Relaxed structures from a DFT study of interstitial Ni in Si (Fd-3m)

They can include metastable forms and reference structures, such as a clean host or a free molecule. Learned potentials proposed many of the starting structures, and made any amorphous part.

A periodic cell (NiSi256), relaxed in HSE06:
257
Lattice="-10.8781 10.8781 10.8781 10.8781 -10.8781 10.8781 10.8781 10.8781 -10.8781" pbc="T T T"
Si 9.49 6.795 -6.772
Si 5.438 5.438 -5.439
Si 10.876 5.439 -5.435
Si 8.144 8.172 -5.426
Si 4.078 4.079 -4.079
Si 9.518 4.076 -4.078
Si 14.956 4.08 -4.079
Si 6.793 6.798 -4.074
Si 12.241 6.8 -4.083
Si 4.075 9.518 -4.077
Si 9.513 9.523 -4.068
Si 6.799 12.239 -4.08
Si 4.079 14.959 -4.078
Si 10.877 2.718 -2.718
Si 16.316 2.719 -2.72
Si 2.718 5.439 -2.719
Si 8.158 5.439 -2.719
Si 13.596 5.44 -2.719
Si 5.435 8.159 -2.716
Si 10.879 8.159 -2.721
Si 2.717 10.877 -2.719
Si 8.153 10.881 -2.713
Si 5.439 13.598 -2.72
Si 2.72 16.319 -2.718
Si 9.517 1.36 -1.358
Si 1.362 4.076 -1.359
Si 6.798 4.079 -1.359
Si 12.238 4.078 -1.36
Si 4.076 6.799 -1.357
Si 9.52 6.798 -1.361
Si 1.358 9.518 -1.359
Si 6.796 9.517 -1.357
Si 4.081 12.235 -1.362
Si 10.878 0 0
Si 16.318 -0.002 0
Si 2.734 2.709 -0.015
Si 8.157 2.721 0.002
Si 13.598 2.718 -0.001
Si 0.001 5.438 0
Si 5.438 5.439 0.001
Si 10.878 5.438 0
Si 2.717 8.159 0.002
Si 8.159 8.158 -0.001
Si -0.001 10.878 0
Si 5.438 10.877 0.002
Si 2.722 13.593 -0.003
Si 4.103 -1.361 1.359
Si 9.519 -1.361 1.359
Si 14.957 -1.359 1.361
Si 1.362 1.399 1.356
Si 6.799 1.36 1.362
Si 12.238 1.359 1.359
Si 17.665 1.364 1.365
Si -1.365 4.09 1.365
Si 4.078 4.076 1.356
Si 9.518 4.08 1.36
Si 14.954 4.082 1.359
Si 1.358 6.799 1.361
Si 6.799 6.799 1.359
Si 12.236 6.8 1.359
Si -1.36 9.518 1.359
Si 4.078 9.518 1.361
Si 9.518 9.518 1.359
Si 1.36 12.237 1.359
Si 6.799 12.235 1.361
Si 4.085 14.949 1.356
Si -1.361 14.957 1.362
Si 1.36 17.653 1.359
Ni 0.801 -0.802 1.918
Si 10.878 -2.719 2.72
Si 16.318 -2.72 2.718
Si 2.781 0.016 2.736
Si 8.159 -0.001 2.719
Si 13.597 0.001 2.721
Si 19.02 0.002 2.722
Si -0.003 2.735 2.722
Si 5.439 2.723 2.721
Si 10.878 2.718 2.718
Si 16.31 2.725 2.723
Si 2.719 5.438 2.718
Si 8.159 5.441 2.72
Si 13.595 5.44 2.718
Si -0.002 8.159 2.721
Si 5.439 8.158 2.719
Si 10.877 8.159 2.719
Si -2.719 10.878 2.718
Si 2.718 10.878 2.72
Si 8.159 10.876 2.719
Si 0 13.596 2.719
Si 5.441 13.593 2.72
Si 2.726 16.303 2.717
Si -0.017 18.974 2.736
Si 9.517 -4.077 4.079
Si 1.362 -1.363 4.118
Si 6.799 -1.358 4.08
Si 12.238 -1.36 4.079
Si 17.665 -1.355 4.084
Si -1.354 1.353 4.072
Si 4.082 1.387 4.106
Si 9.519 1.358 4.078
Si 14.953 1.363 4.082
Si -4.079 4.078 4.08
Si 1.354 4.09 4.084
Si 6.801 4.081 4.08
Si 12.236 4.078 4.077
Si -1.364 6.803 4.082
Si 4.079 6.798 4.077
Si 9.518 6.801 4.08
Si -4.079 9.519 4.077
Si 1.36 9.518 4.079
Si 6.797 9.519 4.079
Si -1.359 12.237 4.078
Si 4.077 12.238 4.079
Si 1.357 14.957 4.08
Si 10.877 -5.437 5.438
Si 2.734 -2.734 5.429
Si 8.158 -2.718 5.44
Si 13.598 -2.72 5.438
Si 5.439 0.001 5.443
Si 10.878 -0.002 5.438
Si 16.31 0.003 5.444
Si -2.715 2.714 5.434
Si 8.159 2.718 5.437
Si 13.594 2.722 5.441
Si -5.439 5.438 5.439
Si -0.004 5.446 5.444
Si 5.439 5.44 5.439
Si 10.877 5.436 5.435
Si -2.723 8.161 5.441
Si 2.72 8.158 5.438
Si 8.157 8.16 5.44
Si -5.437 10.879 5.435
Si 0.001 10.878 5.438
Si 5.436 10.878 5.438
Si -2.718 13.597 5.437
Si 2.717 13.598 5.44
Si -0.003 0.002 5.455
Si 2.706 2.733 5.453
Si 9.518 -6.797 6.796
Si 6.798 -4.079 6.799
Si 12.238 -4.079 6.798
Si 4.078 -1.363 6.796
Si 9.518 -1.359 6.8
Si 1.354 1.364 6.81
Si 6.801 1.36 6.801
Si 12.236 1.357 6.798
Si -1.362 4.078 6.798
Si 4.079 4.084 6.804
Si 9.518 4.077 6.796
Si -4.082 6.799 6.8
Si 1.36 6.802 6.801
Si 6.798 6.799 6.799
Si 12.24 6.793 6.791
Si -1.358 9.519 6.798
Si 4.079 9.518 6.798
Si 9.517 9.52 6.798
Si -4.077 12.237 6.796
Si 1.359 12.237 6.8
Si 6.796 12.238 6.796
Si 10.88 8.151 8.145
Si 10.876 -8.155 8.158
Si 8.158 -5.439 8.158
Si 5.438 -2.719 8.159
Si 10.878 -2.72 8.158
Si 2.719 -0.002 8.157
Si 8.159 0 8.161
Si -0.004 2.725 8.166
Si 5.439 2.719 8.159
Si 10.877 2.715 8.156
Si -2.72 5.438 8.158
Si 2.719 5.443 8.162
Si 8.158 5.435 8.155
Si -5.441 8.158 8.16
Si 0.001 8.16 8.159
Si 5.438 8.159 8.159
Si -2.716 10.879 8.156
Si 2.719 10.877 8.158
Si 8.154 10.879 8.158
Si -5.436 13.598 8.155
Si 9.491 -9.491 9.515
Si 6.793 -6.794 9.518
Si 4.076 -4.077 9.518
Si 9.52 -4.081 9.518
Si 1.358 -1.359 9.518
Si 6.799 -1.361 9.519
Si -1.364 1.363 9.522
Si 4.079 1.358 9.517
Si 9.518 1.36 9.52
Si -4.081 4.081 9.518
Si 1.36 4.082 9.522
Si 6.798 4.08 9.519
Si 12.24 4.071 9.512
Si -6.807 6.806 9.525
Si -1.357 6.797 9.516
Si 4.079 6.801 9.521
Si 9.528 6.788 9.508
Si -4.072 9.515 9.512
Si 1.359 9.519 9.519
Si 6.801 9.515 9.519
Si -6.789 12.227 9.508
Si 4.08 12.236 9.518
Si 8.144 -8.145 10.891
Si 5.435 -5.435 10.878
Si 2.717 -2.718 10.878
Si 8.159 -2.721 10.877
Si -0.002 0.001 10.878
Si 5.439 -0.001 10.878
Si -2.723 2.722 10.881
Si 2.72 2.718 10.877
Si 8.157 2.72 10.88
Si -5.441 5.441 10.877
Si 0.001 5.44 10.88
Si 5.438 5.44 10.879
Si 10.88 5.425 10.871
Si 8.168 8.144 10.863
Si -8.171 8.17 10.89
Si -2.716 8.156 10.875
Si 2.719 8.16 10.88
Si -5.426 10.875 10.871
Si 6.796 -4.076 12.237
Si 4.078 -1.359 12.238
Si 1.36 1.359 12.237
Si 6.797 1.359 12.238
Si -1.358 4.078 12.239
Si 4.078 4.078 12.237
Si -4.072 6.793 12.235
Si 1.359 6.8 12.239
Si 6.801 6.8 12.235
Si 9.478 9.515 12.235
Si 8.153 -5.432 13.601
Si 5.438 -2.718 13.596
Si 2.718 0 13.597
Si 0.001 2.718 13.597
Si 5.436 2.718 13.598
Si -2.716 5.436 13.598
Si 2.719 5.438 13.597
Si 8.154 5.438 13.599
Si -5.426 8.151 13.595
Si -6.789 6.788 14.947
Si 4.081 -4.082 14.954
Si 1.36 -1.361 14.957
Si -1.359 1.358 14.956
Si 4.077 1.36 14.958
Si -4.077 4.076 14.957
Si 1.359 4.08 14.957
Si 6.796 4.076 14.958
Si 4.08 6.798 14.956
Si 2.722 -2.722 16.313
Si 0 -0.001 16.316
Si -2.718 2.718 16.316
Si 2.717 2.721 16.318
Si -5.436 5.435 16.317
Si 4.085 -1.363 17.669
Si 1.357 1.36 17.677
Si 2.726 -0.003 19.023
Si 1.36 -1.36 20.373
Si -0.017 0.016 21.694

A periodic cell (NiSi256), relaxed in DD-r2SCAN (8.5% exact exchange):
257
Lattice="-10.8755 10.8755 10.8755 10.8755 -10.8755 10.8755 10.8755 10.8755 -10.8755" pbc="T T T"
Si 9.49 6.795 -6.771
Si 5.436 5.438 -5.437
Si 10.874 5.438 -5.434
Si 8.143 8.17 -5.424
Si 5.43 10.879 -5.432
Si 4.077 4.079 -4.077
Si 9.515 4.076 -4.076
Si 14.952 4.079 -4.078
Si 6.792 6.797 -4.073
Si 12.238 6.8 -4.082
Si 4.074 9.515 -4.075
Si 9.511 9.522 -4.067
Si 6.796 12.236 -4.078
Si 4.078 14.955 -4.077
Si 10.875 2.718 -2.717
Si 16.312 2.719 -2.719
Si 2.717 5.438 -2.717
Si 8.156 5.438 -2.718
Si 13.593 5.439 -2.719
Si 5.433 8.157 -2.715
Si 10.876 8.157 -2.72
Si 2.716 10.874 -2.718
Si 8.15 10.879 -2.711
Si 5.437 13.595 -2.719
Si 2.719 16.314 -2.718
Si 9.515 1.36 -1.357
Si 14.954 1.358 -1.36
Si 1.362 4.074 -1.357
Si 6.796 4.079 -1.358
Si 12.235 4.078 -1.359
Si 4.075 6.797 -1.357
Si 9.517 6.797 -1.36
Si 1.357 9.516 -1.358
Si 6.794 9.515 -1.356
Si 4.079 12.232 -1.361
Si 10.875 0 0.001
Si 16.314 -0.002 0.001
Si 2.729 2.705 -0.011
Si 8.155 2.72 0.002
Si 13.594 2.718 -0.001
Si 0.001 5.437 0.001
Si 5.436 5.438 0.001
Si 10.875 5.438 0
Si 2.716 8.157 0.002
Si 8.157 8.156 0
Si -0.001 10.875 0.001
Si 5.436 10.874 0.002
Si 2.721 13.59 -0.002
Si 9.516 -1.36 1.359
Si 14.953 -1.358 1.361
Si 20.357 -1.358 1.361
Si 1.357 1.393 1.361
Si 6.797 1.36 1.362
Si 12.235 1.359 1.359
Si 17.661 1.364 1.365
Si -1.365 4.09 1.365
Si 4.075 4.074 1.356
Si 9.516 4.079 1.36
Si 14.95 4.081 1.359
Si 1.358 6.797 1.361
Si 6.797 6.797 1.359
Si 12.233 6.798 1.359
Si -1.36 9.516 1.359
Si 4.076 9.516 1.361
Si 9.516 9.516 1.359
Si 1.359 12.234 1.359
Si 6.798 12.233 1.361
Si 4.084 14.945 1.357
Si -1.361 14.954 1.362
Si 1.361 17.648 1.357
Ni 0.82 -0.821 1.898
Si 10.875 -2.718 2.72
Si 16.314 -2.718 2.718
Si 2.78 0.014 2.733
Si 8.157 -0.001 2.719
Si 13.593 0.001 2.72
Si 19.015 0.005 2.724
Si -0.005 2.735 2.724
Si 5.437 2.723 2.72
Si 10.875 2.718 2.718
Si 16.305 2.725 2.722
Si 2.718 5.437 2.718
Si 8.157 5.44 2.719
Si 13.592 5.439 2.718
Si -0.002 8.157 2.72
Si 5.437 8.156 2.719
Si 10.874 8.157 2.719
Si -2.719 10.876 2.718
Si 2.718 10.875 2.72
Si 8.157 10.874 2.719
Si 0 13.593 2.719
Si 5.44 13.59 2.72
Si 2.726 16.3 2.717
Si -0.015 18.971 2.733
Si 9.515 -4.076 4.079
Si 14.954 -4.079 4.077
Si 1.357 -1.358 4.113
Si 6.797 -1.357 4.079
Si 12.235 -1.36 4.078
Si 17.661 -1.354 4.083
Si -1.356 1.356 4.075
Si 4.079 1.385 4.104
Si 9.516 1.358 4.077
Si 14.949 1.362 4.082
Si -4.079 4.079 4.08
Si 1.353 4.09 4.083
Si 6.799 4.08 4.079
Si 12.233 4.077 4.076
Si -1.363 6.801 4.082
Si 4.078 6.796 4.077
Si 9.515 6.799 4.079
Si -4.078 9.517 4.076
Si 1.359 9.516 4.078
Si 6.796 9.516 4.078
Si -1.359 12.234 4.077
Si 4.076 12.235 4.079
Si -4.081 14.952 4.079
Si 1.357 14.954 4.079
Si 10.875 -5.436 5.437
Si 2.729 -2.73 5.424
Si 8.155 -2.717 5.439
Si 13.594 -2.72 5.437
Si 5.437 0.001 5.442
Si 10.875 -0.002 5.437
Si -2.717 2.716 5.435
Si 8.157 2.717 5.437
Si 13.591 2.721 5.44
Si -5.438 5.438 5.439
Si -0.004 5.445 5.444
Si 5.437 5.438 5.438
Si 10.874 5.435 5.434
Si -2.722 8.16 5.44
Si 2.719 8.156 5.437
Si 8.155 8.158 5.439
Si -5.436 10.876 5.434
Si 0.001 10.876 5.437
Si 5.435 10.876 5.437
Si -2.718 13.594 5.437
Si 2.717 13.595 5.439
Si -0.005 0.005 5.454
Si 2.705 2.732 5.451
Si 9.515 -6.796 6.795
Si 6.796 -4.077 6.798
Si 12.235 -4.078 6.797
Si 4.075 -1.363 6.793
Si 9.516 -1.359 6.798
Si 1.353 1.364 6.809
Si 6.799 1.36 6.799
Si 12.233 1.357 6.796
Si -1.362 4.079 6.798
Si 4.078 4.083 6.802
Si 9.516 4.076 6.795
Si -4.08 6.797 6.799
Si 1.36 6.801 6.8
Si 6.796 6.798 6.798
Si 12.237 6.791 6.789
Si -1.358 9.517 6.796
Si 4.078 9.515 6.797
Si 9.515 9.518 6.797
Si -4.077 12.235 6.795
Si 1.358 12.235 6.798
Si 6.795 12.235 6.795
Si 10.877 8.149 8.143
Si 10.874 -8.153 8.157
Si 8.156 -5.437 8.157
Si 5.436 -2.718 8.157
Si 10.875 -2.719 8.157
Si 2.718 -0.002 8.156
Si 8.157 0 8.159
Si -0.004 2.725 8.164
Si 5.437 2.719 8.158
Si 10.874 2.715 8.154
Si -2.72 5.438 8.157
Si 2.718 5.441 8.161
Si 8.156 5.435 8.154
Si -5.439 8.156 8.158
Si 0.001 8.159 8.158
Si 5.437 8.157 8.158
Si -2.715 10.876 8.154
Si 2.718 10.875 8.157
Si 8.152 10.877 8.157
Si -5.435 13.595 8.154
Si 9.49 -9.491 9.515
Si 6.792 -6.792 9.516
Si 4.075 -4.076 9.516
Si 9.517 -4.079 9.516
Si 1.358 -1.358 9.517
Si 6.797 -1.36 9.516
Si -1.363 1.362 9.52
Si 4.078 1.358 9.515
Si 9.515 1.36 9.518
Si -4.08 4.08 9.517
Si 1.36 4.081 9.52
Si 6.796 4.079 9.517
Si 12.237 4.07 9.51
Si -6.803 6.802 9.522
Si -1.357 6.796 9.515
Si 4.078 6.8 9.519
Si 9.526 6.788 9.507
Si -4.071 9.513 9.51
Si 1.359 9.517 9.518
Si 6.801 9.513 9.519
Si -6.789 12.225 9.507
Si 8.143 -8.144 10.889
Si 5.433 -5.434 10.876
Si 2.716 -2.717 10.876
Si 8.157 -2.72 10.875
Si -0.002 0.001 10.876
Si 5.437 0 10.876
Si -2.722 2.721 10.879
Si 2.719 2.718 10.875
Si 8.155 2.72 10.877
Si -5.439 5.439 10.875
Si 0.001 5.439 10.878
Si 5.437 5.439 10.877
Si 10.877 5.424 10.868
Si 8.17 8.145 10.865
Si -8.167 8.166 10.885
Si -2.715 8.154 10.873
Si 2.718 8.159 10.878
Si -5.425 10.873 10.868
Si 6.794 -4.075 12.234
Si 4.076 -1.358 12.235
Si 1.359 1.359 12.235
Si 6.796 1.359 12.236
Si -1.358 4.077 12.236
Si 4.078 4.078 12.235
Si -4.071 6.791 12.232
Si 1.359 6.798 12.237
Si 6.801 6.8 12.232
Si -6.773 9.514 12.233
Si 8.15 -5.431 13.598
Si 5.436 -2.717 13.593
Si 2.718 0.001 13.595
Si 0.001 2.718 13.595
Si 5.435 2.718 13.595
Si -2.715 5.435 13.596
Si 2.718 5.438 13.594
Si 8.152 5.438 13.596
Si -5.425 8.149 13.592
Si -6.789 6.788 14.944
Si 4.079 -4.08 14.951
Si 1.359 -1.36 14.953
Si -1.359 1.358 14.953
Si 4.076 1.36 14.955
Si -4.077 4.076 14.954
Si 1.358 4.079 14.954
Si 2.721 -2.721 16.309
Si 0 -0.001 16.313
Si -2.718 2.717 16.313
Si 2.717 2.72 16.314
Si -5.435 5.435 16.314
Si 4.084 -1.362 17.665
Si 1.357 1.36 17.673
Si 2.726 -0.002 19.019
Si 1.361 -1.362 20.367
Si -0.015 0.014 21.69

A periodic cell (NiSi256), relaxed in r2SCAN:
257
Lattice="-10.8885 10.8885 10.8885 10.8885 -10.8885 10.8885 10.8885 10.8885 -10.8885" pbc="T T T"
Si 9.5 6.802 -6.778
Si 5.443 5.444 -5.444
Si 10.887 5.444 -5.44
Si 8.152 8.18 -5.431
Si 5.437 10.892 -5.438
Si 4.082 4.084 -4.082
Si 9.526 4.081 -4.081
Si 14.97 4.084 -4.082
Si 6.8 6.805 -4.078
Si 12.253 6.808 -4.087
Si 4.079 9.527 -4.08
Si 9.522 9.533 -4.072
Si 6.804 12.251 -4.082
Si 4.082 14.973 -4.081
Si 5.446 2.722 -2.725
Si 10.888 2.721 -2.72
Si 16.331 2.722 -2.722
Si 2.72 5.444 -2.72
Si 8.166 5.444 -2.721
Si 13.609 5.446 -2.722
Si 5.44 8.167 -2.718
Si 10.889 8.167 -2.723
Si 2.719 10.887 -2.721
Si 8.16 10.892 -2.715
Si 5.443 13.611 -2.722
Si 2.722 16.334 -2.72
Si 9.526 1.362 -1.359
Si 14.972 1.359 -1.361
Si 1.364 4.079 -1.358
Si 6.804 4.084 -1.36
Si 12.25 4.083 -1.361
Si 4.08 6.805 -1.358
Si 9.528 6.805 -1.362
Si 1.359 9.527 -1.359
Si 6.802 9.527 -1.357
Si 4.084 12.247 -1.362
Si 10.888 0.001 0.001
Si 16.333 -0.001 0.001
Si 2.731 2.707 -0.009
Si 8.165 2.724 0.002
Si 13.611 2.721 -0.001
Si 0.001 5.443 0.001
Si 5.442 5.444 0.001
Si 10.888 5.444 0
Si 2.719 8.167 0.002
Si 8.166 8.166 0
Si -0.001 10.888 0.001
Si 5.442 10.887 0.003
Si 2.724 13.606 -0.002
Si 9.528 -1.361 1.361
Si 14.971 -1.36 1.363
Si 20.385 -1.358 1.364
Si 1.357 1.391 1.364
Si 6.805 1.362 1.363
Si 12.249 1.361 1.361
Si 17.682 1.366 1.367
Si -1.366 4.094 1.367
Si 4.079 4.079 1.358
Si 9.527 4.084 1.362
Si 14.968 4.086 1.361
Si 1.359 6.806 1.363
Si 6.805 6.805 1.361
Si 12.248 6.807 1.361
Si -1.362 9.527 1.361
Si 4.081 9.527 1.363
Si 9.527 9.527 1.361
Si 1.361 12.249 1.361
Si 6.806 12.247 1.362
Si -1.362 14.971 1.363
Si 4.088 14.963 1.358
Si 1.362 17.668 1.359
Ni 0.847 -0.848 1.874
Si 10.888 -2.721 2.723
Si 16.333 -2.721 2.721
Si 2.785 0.015 2.738
Si 8.167 0 2.722
Si 13.61 0.001 2.724
Si 19.039 0.005 2.727
Si -0.006 2.737 2.727
Si 5.444 2.727 2.723
Si 10.888 2.721 2.721
Si 16.325 2.728 2.726
Si 2.721 5.443 2.721
Si 8.166 5.446 2.723
Si 13.608 5.445 2.721
Si -0.002 8.167 2.724
Si 5.444 8.166 2.722
Si 10.887 8.167 2.722
Si -2.722 10.889 2.721
Si 2.721 10.888 2.723
Si 8.167 10.887 2.722
Si 0 13.61 2.722
Si 5.446 13.606 2.723
Si 2.729 16.319 2.721
Si -0.016 18.991 2.738
Si 9.526 -4.081 4.084
Si 14.972 -4.083 4.082
Si 1.357 -1.358 4.114
Si 6.805 -1.359 4.084
Si 12.249 -1.362 4.083
Si 17.682 -1.355 4.088
Si -1.359 1.358 4.081
Si 4.086 1.388 4.11
Si 9.528 1.36 4.082
Si 14.967 1.364 4.087
Si -4.084 4.084 4.085
Si 1.354 4.094 4.088
Si 6.807 4.085 4.084
Si 12.248 4.082 4.081
Si -1.365 6.809 4.087
Si 4.083 6.804 4.082
Si 9.526 6.807 4.084
Si -4.083 9.528 4.081
Si 1.361 9.527 4.083
Si 6.804 9.528 4.083
Si -1.361 12.249 4.082
Si 4.081 12.25 4.084
Si -4.086 14.969 4.084
Si 1.358 14.971 4.084
Si 5.446 -5.447 5.445
Si 10.888 -5.442 5.444
Si 2.731 -2.732 5.429
Si 8.165 -2.72 5.446
Si 13.611 -2.723 5.444
Si 5.444 0.001 5.449
Si 10.888 -0.002 5.444
Si -2.721 2.72 5.442
Si 8.166 2.721 5.443
Si 13.607 2.724 5.447
Si -5.445 5.444 5.445
Si 5.444 5.445 5.445
Si 10.887 5.441 5.44
Si -2.725 8.169 5.447
Si 2.722 8.166 5.444
Si 8.164 8.168 5.445
Si -5.442 10.889 5.44
Si 0.001 10.889 5.444
Si 5.442 10.889 5.444
Si -2.721 13.61 5.443
Si 2.72 13.611 5.446
Si -0.006 0.005 5.459
Si 2.708 2.736 5.458
Si -0.004 5.451 5.45
Si 9.526 -6.803 6.803
Si 6.804 -4.082 6.806
Si 12.25 -4.083 6.806
Si 4.079 -1.365 6.801
Si 9.527 -1.361 6.807
Si 1.354 1.366 6.817
Si 6.807 1.362 6.807
Si 12.248 1.359 6.805
Si -1.363 4.084 6.806
Si 4.083 4.088 6.811
Si 9.527 4.081 6.804
Si -4.085 6.806 6.807
Si 1.361 6.809 6.808
Si 6.804 6.806 6.806
Si 12.252 6.8 6.797
Si -1.359 9.528 6.805
Si 4.083 9.527 6.806
Si 9.526 9.53 6.805
Si -4.082 12.249 6.804
Si 1.36 12.249 6.807
Si 6.803 12.25 6.803
Si 10.887 -8.162 8.167
Si 8.166 -5.443 8.166
Si 5.442 -2.721 8.166
Si 10.888 -2.722 8.167
Si 2.721 -0.001 8.165
Si 8.166 0 8.169
Si -0.004 2.728 8.174
Si 5.444 2.722 8.167
Si 10.887 2.718 8.164
Si -2.723 5.444 8.167
Si 2.721 5.448 8.17
Si 8.165 5.441 8.164
Si -5.446 8.166 8.168
Si 0.001 8.169 8.168
Si 5.444 8.167 8.169
Si 10.89 8.158 8.153
Si -2.719 10.889 8.164
Si 2.722 10.888 8.167
Si 8.161 10.889 8.167
Si 9.5 -9.501 9.525
Si 6.8 -6.8 9.527
Si 4.08 -4.081 9.528
Si 9.528 -4.084 9.527
Si 1.359 -1.36 9.528
Si 6.805 -1.362 9.527
Si -1.365 1.364 9.532
Si 4.083 1.359 9.526
Si 9.526 1.362 9.53
Si -4.085 4.085 9.528
Si 1.361 4.086 9.531
Si 6.804 4.084 9.529
Si 12.252 4.075 9.522
Si -6.812 6.811 9.533
Si -1.359 6.804 9.526
Si 4.082 6.808 9.53
Si 9.536 6.797 9.519
Si -4.075 9.525 9.522
Si 1.361 9.529 9.529
Si 6.809 9.524 9.531
Si -6.797 12.24 9.519
Si 8.152 -8.153 10.903
Si 5.44 -5.44 10.889
Si 2.719 -2.72 10.889
Si 8.166 -2.723 10.888
Si -0.002 0.001 10.889
Si 5.444 0 10.889
Si -2.725 2.724 10.892
Si 2.722 2.721 10.888
Si 8.164 2.723 10.89
Si -5.446 5.446 10.889
Si 0.001 5.445 10.891
Si 5.444 5.446 10.89
Si 10.89 5.43 10.881
Si -8.178 8.177 10.9
Si -2.718 8.164 10.887
Si 2.721 8.168 10.891
Si 8.181 8.157 10.879
Si -5.431 10.887 10.881
Si 6.802 -4.08 12.249
Si 4.081 -1.36 12.25
Si 1.361 1.361 12.249
Si 4.083 4.083 12.249
Si -4.075 6.8 12.247
Si 6.809 6.809 12.246
Si -6.78 9.526 12.248
Si 6.804 1.361 12.25
Si -1.359 4.082 12.251
Si 1.361 6.807 12.251
Si 8.16 -5.437 13.614
Si 5.442 -2.72 13.61
Si 2.721 0.001 13.611
Si 0.001 2.721 13.611
Si 5.442 2.721 13.611
Si -2.719 5.441 13.612
Si 2.722 5.444 13.61
Si 8.161 5.444 13.612
Si -5.431 8.158 13.609
Si 4.084 -4.085 14.969
Si 1.361 -1.361 14.971
Si -1.361 1.36 14.971
Si 4.081 1.362 14.973
Si -4.082 4.081 14.972
Si 1.36 4.084 14.972
Si -6.797 6.797 14.962
Si 2.724 -2.724 16.328
Si 0 0 16.332
Si -2.721 2.721 16.332
Si 2.72 2.724 16.334
Si 4.088 -1.364 17.686
Si 1.358 1.362 17.694
Si 2.729 -0.002 19.041
Si 1.362 -1.363 20.39
Si -0.016 0.015 21.713
